Relaxed structures: Pm-3m NdZn(100) on Pnma Sb2S3(100)

10 cells of NdZn(100) on 3 of Sb2S3(100), with [03-1] along [001]; the film is strained by −0.3% and −2.8% in the plane and +2.5% along its normal. The learned potential PET-MAD placed the film on the substrate, for up to three pairs of terminations. DFT then relaxed up to 6 Å on each side of the interface, with the rest of the substrate held and the rest of the film rigid, and the same atoms of each slab alone.

The strained slab of Pm-3m NdZn(100) alone (40 Nd and 40 Zn atoms), relaxed in r2SCAN+rVV10:
80
Lattice="0 11.2201 0 -11.5166 0 0 0 0 26.88" pbc="T T F"
Zn -0.556 1.912 6.903
Zn -6.36 7.688 6.903
Zn -8.25 2.775 7.022
Zn -5.348 3.802 7.031
Zn -1.485 5.629 7.045
Zn -10.116 6.699 7.039
Zn -2.494 8.435 7.04
Zn -4.353 1.04 7.056
Zn -11.132 9.471 7.056
Zn -7.218 11.168 7.071
Nd -10.847 4.11 8.732
Nd -7.518 5.372 8.694
Nd -4.094 6.378 8.723
Nd -9.833 0.764 8.768
Nd -2.778 3.112 8.761
Nd -8.557 8.72 8.806
Nd -5.084 9.726 8.799
Nd -1.764 10.976 8.761
Nd -6.313 1.934 9.041
Nd -0.562 7.541 9.044
Zn -3.94 0.8 10.727
Zn -0.552 1.937 10.661
Zn -8.677 3.106 10.705
Zn -5.137 4.258 10.705
Zn -1.744 5.246 10.72
Zn -9.689 6.37 10.708
Zn -6.312 7.517 10.661
Zn -2.91 8.68 10.726
Zn -10.902 9.861 10.73
Zn -7.496 10.863 10.742
Nd -9.768 0.816 12.59
Nd -6.313 1.938 12.59
Nd -2.858 3.06 12.59
Nd -10.92 4.182 12.59
Nd -7.465 5.304 12.59
Nd -4.01 6.426 12.59
Nd -0.555 7.548 12.59
Nd -8.616 8.67 12.59
Nd -5.161 9.792 12.59
Nd -1.706 10.914 12.59
Zn -4.01 0.816 14.461
Zn -0.555 1.938 14.461
Zn -8.616 3.06 14.461
Zn -5.161 4.182 14.461
Zn -1.706 5.304 14.461
Zn -9.768 6.426 14.461
Zn -6.313 7.548 14.461
Zn -2.858 8.67 14.461
Zn -10.92 9.792 14.461
Zn -7.465 10.914 14.461
Nd -9.77 0.814 16.377
Nd -6.315 1.936 16.377
Nd -2.86 3.058 16.377
Nd -10.921 4.18 16.377
Nd -7.466 5.302 16.377
Nd -4.011 6.424 16.377
Nd -0.556 7.546 16.377
Nd -8.618 8.668 16.377
Nd -5.163 9.79 16.377
Nd -1.708 10.912 16.377
Zn -4.008 0.812 18.392
Zn -0.553 1.934 18.392
Zn -8.614 3.056 18.392
Zn -5.159 4.178 18.392
Zn -1.704 5.3 18.392
Zn -9.766 6.422 18.392
Zn -6.311 7.544 18.392
Zn -2.856 8.666 18.392
Zn -10.918 9.788 18.392
Zn -7.463 10.91 18.392
Nd -9.771 0.808 20.184
Nd -6.316 1.93 20.184
Nd -2.861 3.052 20.184
Nd -10.922 4.174 20.184
Nd -7.467 5.296 20.184
Nd -4.012 6.418 20.184
Nd -0.557 7.54 20.184
Nd -8.619 8.662 20.184
Nd -5.164 9.784 20.184
Nd -1.709 10.906 20.184
